Relaxed structures from a DFT study of Si on In's site at the P core of the 30° Shockley partial in InP (F-43m)

They can include metastable forms and reference structures, such as a clean host or a free molecule. Learned potentials proposed many of the starting structures, and made any amorphous part.

The defect in the dipole's cell (In287P288Si, net moment 1 μB), relaxed in r2SCAN:
576
Lattice="22.3452 -20.4671 0.9988 21.172 20.4671 -0.9253 0 0 16.707" pbc="T T T"
P 13.014 9.782 -0.405
In 27.549 7.236 -0.257
P 27.524 9.791 -0.257
In 15.441 10.624 -0.276
In 29.917 10.666 -0.347
P 15.476 13.189 -0.252
P 17.896 6.385 -0.228
P 25.147 6.38 -0.194
In 20.313 7.228 -0.193
P 20.297 9.786 -0.208
In 22.711 10.639 -0.204
P 22.73 13.197 -0.166
In 17.902 14.039 -0.173
In 25.14 14.058 -0.204
In 25.213 3.825 -0.135
P 17.98 16.598 -0.079
P 25.231 16.61 -0.143
In 20.41 17.467 -0.054
In 15.734 0.43 0.009
In 22.937 0.415 0.026
P 13.358 -0.424 0.104
P 11.02 -3.828 0.239
In 13.442 -2.962 0.212
In 27.997 -2.991 0.239
P 30.532 -7.24 0.395
In 11.128 -6.395 0.409
P 32.973 -3.749 0.375
In 32.951 -6.339 0.487
P 8.743 -7.259 0.621
In 6.469 -2.956 0.74
In 35.418 -2.967 0.84
P 6.508 -0.422 0.974
In 4.149 0.44 0.97
P 42.95 -0.442 1.118
In 40.567 0.428 1.174
P 35.654 -0.418 1.268
P 4.433 2.987 1.25
In 6.905 3.764 1.326
P 6.94 6.343 1.431
In 35.963 3.915 1.513
P 35.977 6.457 1.559
In 9.37 7.182 1.617
P 33.546 3.155 1.718
In 31.145 7.307 1.7
P 31.131 9.851 1.728
In 11.8 10.656 1.665
P 9.8 -0.532 1.783
P 11.89 2.923 1.75
P 14.249 6.381 1.767
P 28.763 6.401 1.828
P 16.663 9.787 1.823
In 26.313 10.631 1.84
In 14.289 3.817 1.854
In 28.809 3.845 1.885
P 21.523 6.374 1.903
In 16.67 7.226 1.851
In 23.932 7.224 1.894
P 23.907 9.779 1.884
In 19.084 10.634 1.879
P 19.111 13.195 1.917
P 26.31 13.183 1.878
In 21.53 14.051 1.931
P 19.174 2.973 1.952
P 26.422 2.971 1.959
In 21.585 3.817 1.968
P 21.614 16.609 2.019
In 24.041 17.478 1.978
P 31.306 -0.454 2.052
P 16.894 -0.421 2.145
P 24.176 -0.445 2.11
In 19.303 0.42 2.114
In 26.57 0.418 2.077
In 12.072 0.383 2.184
In 33.544 0.676 2.155
P 19.536 -17.48 2.298
In 21.95 -16.619 2.257
P 22.012 -14.06 2.341
In 21.995 -6.392 2.339
P 14.61 -3.815 2.338
P 21.922 -3.837 2.26
In 17.027 -2.973 2.263
In 24.336 -2.997 2.272
In 17.214 -13.179 2.396
In 24.432 -13.212 2.351
P 24.45 -10.651 2.377
P 17.205 -10.629 2.423
In 19.616 -9.787 2.375
In 26.876 -9.819 2.424
P 26.863 -7.254 2.389
P 19.583 -7.233 2.353
In 14.727 -6.366 2.42
P 29.239 -3.841 2.363
In 31.665 -2.984 2.416
In 12.353 -9.739 2.532
P 12.309 -7.173 2.536
In 29.285 -6.406 2.464
In 9.901 -2.919 2.486
P 31.733 -10.701 2.565
P 34.169 -7.229 2.602
In 7.537 -6.433 2.728
In 36.606 -6.415 2.825
P 7.57 -3.899 2.805
P 36.668 -3.849 2.912
In 39.12 -3.018 3.015
P 3.01 -0.43 3.089
In 7.887 0.408 3.075
P 39.364 -0.463 3.242
In 0.617 0.43 3.158
In 37 0.41 3.328
P 8.115 2.951 3.46
P 37.116 2.979 3.567
In 34.769 7.311 3.649
P 10.588 6.314 3.741
In 10.575 3.726 3.764
In 32.343 4.011 3.806
P 32.345 6.531 3.794
In 13.003 7.208 3.836
P 13.014 9.786 3.776
In 29.923 10.662 3.834
In 27.549 7.242 3.92
P 27.524 9.794 3.92
In 15.438 10.633 3.902
P 15.468 13.201 3.927
P 15.528 2.971 3.974
P 30.015 2.987 3.97
In 17.948 3.816 4.029
In 25.206 3.823 4.039
P 17.89 6.375 3.952
P 25.149 6.378 3.98
In 20.307 7.221 3.987
P 20.291 9.779 3.97
In 22.704 10.633 3.976
P 22.72 13.191 4.015
In 17.897 14.04 4.007
In 25.13 14.052 3.982
In 30.094 0.422 4.133
P 22.809 2.966 4.063
P 17.968 16.601 4.106
P 25.191 16.609 4.069
In 20.399 17.464 4.118
P 27.73 -0.458 4.202
P 20.561 -0.438 4.186
In 15.649 0.422 4.227
In 22.957 0.413 4.181
P 23.145 -17.477 4.34
In 25.575 -16.623 4.342
P 18.275 -3.832 4.344
In 20.685 -2.99 4.329
In 18.345 -16.616 4.397
P 25.639 -14.063 4.44
In 20.809 -13.205 4.434
P 23.21 -7.244 4.435
In 18.361 -6.384 4.433
P 25.563 -3.852 4.379
In 27.982 -3.005 4.425
P 13.229 -0.425 4.36
P 18.396 -14.057 4.473
In 28.072 -13.235 4.505
P 28.098 -10.665 4.523
P 20.817 -10.646 4.462
In 15.992 -9.779 4.512
In 23.234 -9.802 4.461
P 15.954 -7.229 4.49
In 25.631 -6.411 4.465
In 13.447 -2.969 4.463
P 13.581 -10.61 4.589
In 30.524 -9.815 4.633
P 30.533 -7.236 4.573
P 32.988 -3.756 4.558
In 11.108 -6.333 4.657
In 32.956 -6.347 4.666
P 11.036 -3.764 4.66
P 8.736 -7.26 4.803
In 6.433 -3.003 4.929
In 35.449 -3.001 5.004
P 6.655 -0.448 5.142
In 4.25 0.435 5.179
P 42.895 -0.441 5.29
In 33.544 0.671 5.31
P 35.782 -0.466 5.414
In 40.508 0.43 5.366
P 4.437 2.99 5.436
In 6.877 3.834 5.518
P 6.931 6.393 5.617
In 35.967 3.921 5.663
P 35.971 6.465 5.724
In 9.369 7.202 5.799
In 11.801 10.663 5.845
P 11.835 2.882 5.938
P 33.56 3.135 5.851
P 14.231 6.355 5.949
In 31.134 7.304 5.905
P 31.129 9.842 5.913
In 14.266 3.786 6.035
In 28.793 3.844 6.046
P 28.753 6.397 6.004
In 16.656 7.211 6.028
P 16.653 9.775 5.998
In 26.311 10.624 6.019
P 19.193 2.974 6.127
P 26.409 2.966 6.134
In 21.6 3.819 6.146
P 21.529 6.374 6.08
In 23.937 7.221 6.07
P 23.905 9.775 6.061
In 19.075 10.624 6.056
P 19.101 13.184 6.092
P 26.303 13.174 6.062
In 21.517 14.043 6.11
P 31.425 -0.409 6.197
P 21.581 16.6 6.2
In 23.992 17.478 6.171
P 24.145 -0.453 6.292
P 16.976 -0.437 6.265
In 19.363 0.423 6.262
In 26.529 0.413 6.275
In 21.94 -16.618 6.434
P 21.905 -3.841 6.433
In 17.087 -2.987 6.442
In 24.322 -3.004 6.448
P 19.523 -17.479 6.478
P 22.008 -14.059 6.517
In 24.428 -13.208 6.527
P 19.572 -7.233 6.525
In 21.986 -6.395 6.514
P 14.697 -3.856 6.516
P 29.254 -3.826 6.538
In 12.095 0.388 6.55
In 17.21 -13.178 6.569
P 17.197 -10.626 6.595
P 24.45 -10.647 6.553
In 19.609 -9.788 6.55
In 26.877 -9.814 6.604
P 26.867 -7.248 6.566
In 14.752 -6.404 6.591
In 29.291 -6.395 6.643
In 31.681 -2.949 6.588
P 31.733 -10.687 6.745
In 12.372 -9.809 6.695
P 12.353 -7.265 6.684
P 34.169 -7.225 6.785
In 7.531 -6.449 6.911
In 9.938 -3.1 6.93
In 36.602 -6.403 7.012
P 7.538 -3.909 7.014
P 36.654 -3.836 7.115
In 39.102 -2.997 7.199
P 2.981 -0.429 7.23
In 0.596 0.435 7.299
In 7.667 0.439 7.331
P 39.273 -0.436 7.434
In 36.886 0.47 7.574
P 8.088 2.962 7.624
P 9.931 -0.634 7.789
P 37.09 3.02 7.75
In 34.763 7.285 7.837
P 10.578 6.316 7.918
In 10.564 3.731 7.963
In 32.346 3.906 7.971
P 32.355 6.454 7.958
In 12.998 7.207 8.016
P 13.011 9.784 7.954
In 29.911 10.644 8.015
P 15.559 2.973 8.142
P 29.988 2.998 8.135
P 17.898 6.386 8.127
In 27.546 7.223 8.105
P 20.289 9.782 8.148
P 27.517 9.776 8.1
In 15.437 10.629 8.078
P 15.471 13.195 8.102
In 30.152 0.455 8.248
P 22.814 2.964 8.246
In 17.969 3.832 8.198
In 25.214 3.819 8.225
P 25.144 6.372 8.161
In 20.315 7.226 8.163
In 22.702 10.63 8.154
P 22.708 13.185 8.195
In 17.897 14.041 8.182
In 25.115 14.04 8.161
P 17.971 16.601 8.276
P 25.145 16.592 8.252
In 20.4 17.468 8.307
P 20.555 -0.438 8.377
P 27.77 -0.445 8.351
In 15.859 0.437 8.368
In 22.951 0.41 8.374
P 23.135 -17.475 8.516
In 25.562 -16.616 8.523
P 18.284 -3.837 8.547
In 20.692 -2.99 8.517
P 13.526 -0.488 8.468
In 18.333 -16.612 8.577
P 18.391 -14.053 8.648
P 25.633 -14.058 8.616
In 20.804 -13.204 8.61
P 20.815 -10.645 8.635
In 23.233 -9.801 8.638
P 23.21 -7.243 8.608
In 18.363 -6.391 8.617
In 25.631 -6.408 8.642
P 25.567 -3.848 8.55
In 13.541 -3.04 8.637
In 27.985 -2.993 8.596
In 28.064 -13.226 8.702
P 28.094 -10.659 8.708
In 15.987 -9.794 8.696
P 15.957 -7.242 8.681
P 32.98 -3.751 8.735
P 13.576 -10.632 8.786
In 30.522 -9.812 8.815
P 30.531 -7.235 8.753
In 11.177 -6.553 8.829
In 32.952 -6.337 8.845
P 11.218 -4.042 8.894
P 8.743 -7.286 8.978
In 6.365 -2.999 9.11
In 35.424 -2.932 9.197
P 6.401 -0.449 9.33
In 4.066 0.46 9.382
P 42.915 -0.438 9.455
In 40.529 0.429 9.51
P 35.611 -0.393 9.614
P 4.409 2.998 9.621
In 6.871 3.808 9.713
P 6.926 6.372 9.803
In 35.925 3.897 9.871
P 35.969 6.444 9.91
P 9.978 -0.64 10.043
P 33.522 3.124 10.047
In 9.364 7.19 9.985
In 11.797 10.661 10.024
P 11.899 2.914 10.086
P 14.249 6.378 10.121
In 31.146 7.281 10.059
P 31.136 9.822 10.081
In 14.307 3.817 10.202
P 28.763 6.384 10.186
In 16.671 7.227 10.205
P 16.66 9.788 10.177
P 23.91 9.78 10.238
In 19.08 10.634 10.235
In 26.317 10.631 10.194
P 26.318 13.184 10.232
P 19.192 2.974 10.306
P 26.425 2.964 10.317
In 21.6 3.822 10.324
In 28.818 3.827 10.255
P 21.53 6.377 10.258
In 23.939 7.225 10.25
P 19.102 13.194 10.273
In 21.518 14.049 10.293
P 31.264 -0.46 10.351
In 26.569 0.411 10.438
P 21.59 16.605 10.391
In 24.01 17.475 10.378
P 16.996 -0.438 10.492
P 24.173 -0.447 10.469
In 12.263 0.397 10.478
In 19.38 0.425 10.47
In 21.933 -16.617 10.613
P 21.922 -3.839 10.612
In 17.088 -2.989 10.645
In 24.336 -3 10.625
P 19.518 -17.48 10.65
P 22.003 -14.059 10.694
In 24.423 -13.211 10.708
P 24.443 -10.651 10.731
In 19.611 -9.792 10.728
P 26.855 -7.258 10.746
P 19.581 -7.237 10.705
In 21.993 -6.395 10.692
P 29.228 -3.847 10.715
In 33.506 0.658 10.68
In 17.204 -13.188 10.75
P 17.201 -10.636 10.776
In 26.87 -9.821 10.79
In 14.762 -6.414 10.786
In 29.276 -6.408 10.82
P 14.691 -3.865 10.757
In 31.647 -2.965 10.756
P 31.73 -10.696 10.924
In 12.381 -9.83 10.91
P 12.37 -7.287 10.939
In 9.969 -3.088 10.915
P 34.167 -7.226 10.96
In 7.546 -6.429 11.075
In 36.601 -6.405 11.18
P 7.568 -3.884 11.151
P 36.662 -3.842 11.268
In 7.819 0.369 11.319
In 39.112 -3.011 11.371
P 2.924 -0.434 11.462
In 0.549 0.438 11.512
P 39.357 -0.459 11.592
In 36.975 0.38 11.691
P 8.149 2.898 11.775
P 37.095 2.962 11.921
In 34.777 7.279 12.019
In 10.604 3.699 12.131
P 10.59 6.292 12.09
P 13.011 9.779 12.13
In 32.377 3.989 12.165
P 32.349 6.514 12.152
In 13.001 7.201 12.193
In 29.926 10.637 12.184
P 15.543 2.967 12.321
P 30.038 2.965 12.326
P 17.897 6.38 12.304
P 25.154 6.377 12.337
In 20.314 7.228 12.341
In 27.555 7.234 12.277
P 20.298 9.787 12.324
P 27.525 9.787 12.274
In 15.435 10.631 12.256
In 22.712 10.642 12.33
P 15.463 13.198 12.28
In 25.146 14.068 12.332
P 22.818 2.968 12.422
In 17.959 3.823 12.378
In 25.217 3.821 12.4
P 22.735 13.201 12.369
In 17.89 14.04 12.364
P 25.252 16.622 12.434
In 15.748 0.42 12.541
In 30.119 0.387 12.48
P 17.955 16.6 12.465
In 20.381 17.466 12.485
P 13.363 -0.455 12.619
P 27.735 -0.458 12.562
P 20.582 -0.434 12.569
In 22.977 0.416 12.554
P 23.126 -17.473 12.696
In 25.557 -16.615 12.715
P 25.56 -3.852 12.735
P 18.314 -3.838 12.727
In 20.715 -2.986 12.696
In 18.317 -16.623 12.75
P 18.388 -14.062 12.827
P 25.63 -14.057 12.799
In 20.8 -13.207 12.789
P 20.812 -10.647 12.817
In 23.229 -9.803 12.817
P 23.206 -7.244 12.79
In 18.379 -6.391 12.798
In 25.627 -6.41 12.822
In 13.464 -2.995 12.835
In 27.978 -3.003 12.778
In 28.07 -13.247 12.895
P 28.097 -10.674 12.888
In 16.004 -9.795 12.878
P 15.977 -7.246 12.867
P 30.533 -7.235 12.926
P 32.989 -3.737 12.903
P 13.602 -10.648 12.978
In 30.521 -9.814 12.993
In 11.143 -6.446 13.025
In 32.952 -6.327 13.018
P 8.747 -7.285 13.139
P 11.033 -3.877 13.147
In 6.489 -2.921 13.273
In 35.457 -2.979 13.368
P 6.622 -0.388 13.473
In 4.227 0.43 13.507
In 33.589 0.652 13.494
P 42.873 -0.441 13.659
In 40.491 0.429 13.725
P 35.833 -0.473 13.824
P 4.441 2.983 13.786
In 6.92 3.722 13.889
In 35.955 3.906 14.025
P 6.947 6.313 13.975
P 35.98 6.452 14.095
P 33.57 3.102 14.221
In 9.368 7.177 14.152
In 11.796 10.659 14.197
P 11.848 2.829 14.278
P 14.233 6.34 14.297
In 31.144 7.295 14.261
P 16.655 9.772 14.35
P 31.135 9.836 14.269
P 9.843 -0.925 14.416
In 14.258 3.764 14.382
In 28.816 3.832 14.392
P 21.538 6.385 14.433
P 28.762 6.39 14.36
In 16.654 7.207 14.379
In 23.947 7.239 14.422
P 23.928 9.799 14.413
In 19.076 10.625 14.409
In 26.337 10.661 14.369
P 19.107 13.185 14.444
P 26.357 13.225 14.405
P 19.193 2.98 14.482
P 26.424 2.967 14.494
In 21.601 3.828 14.499
In 21.524 14.047 14.461
P 21.598 16.603 14.55
In 24.013 17.481 14.514
P 16.958 -0.427 14.647
P 31.476 -0.387 14.558
In 19.352 0.429 14.632
In 26.554 0.414 14.643
P 24.163 -0.446 14.667
In 12.063 0.272 14.706
P 19.512 -17.479 14.828
In 21.927 -16.616 14.79
P 21.92 -3.837 14.803
In 17.097 -2.976 14.799
In 24.333 -2.998 14.809
P 22.002 -14.057 14.871
In 17.213 -13.182 14.929
In 24.422 -13.206 14.886
P 24.448 -10.645 14.907
In 19.615 -9.788 14.911
P 19.582 -7.234 14.893
P 26.868 -7.248 14.92
In 21.994 -6.392 14.875
P 14.706 -3.848 14.887
P 29.258 -3.825 14.888
In 31.677 -2.918 14.926
P 17.205 -10.63 14.964
In 26.876 -9.813 14.962
In 14.764 -6.399 14.952
In 29.291 -6.392 14.994
Si 9.954 -3.058 15.049
P 31.732 -10.706 15.096
In 12.381 -9.823 15.07
P 12.374 -7.281 15.075
P 34.164 -7.227 15.133
In 7.598 -6.397 15.243
P 7.792 -3.82 15.301
In 36.6 -6.413 15.368
P 36.655 -3.85 15.471
In 39.098 -2.998 15.56
P 2.977 -0.429 15.571
In 7.998 0.254 15.725
In 0.598 0.438 15.655
P 39.311 -0.443 15.819
In 36.932 0.465 15.927
P 8.17 2.847 15.986
P 37.104 3.015 16.108
In 34.767 7.294 16.195
In 10.598 3.711 16.312
In 32.368 3.905 16.307
P 10.592 6.3 16.263
P 32.362 6.455 16.325
In 13.004 7.204 16.363
P 15.541 2.976 16.497
P 30.007 3.002 16.499
In 30.201 0.459 16.595
P 22.811 2.969 16.599
In 17.953 3.828 16.55
P 20.536 -0.432 16.748
P 27.812 -0.439 16.722
P 23.141 -17.472 16.863
In 18.342 -16.612 16.935
In 25.573 -16.62 16.87
P 18.281 -3.827 16.908
P 25.578 -3.843 16.91
In 20.689 -2.983 16.877
P 18.398 -14.054 17.007
P 25.638 -14.06 16.967
In 28.078 -13.25 17.041
In 20.809 -13.203 16.969
P 20.822 -10.644 16.995
In 23.238 -9.799 16.994
P 15.955 -7.228 17.049
P 23.217 -7.24 16.966
In 18.362 -6.382 16.977
In 25.637 -6.402 16.995
P 28.099 -10.677 17.054
In 15.99 -9.781 17.055
P 13.581 -10.621 17.162
In 30.523 -9.82 17.164
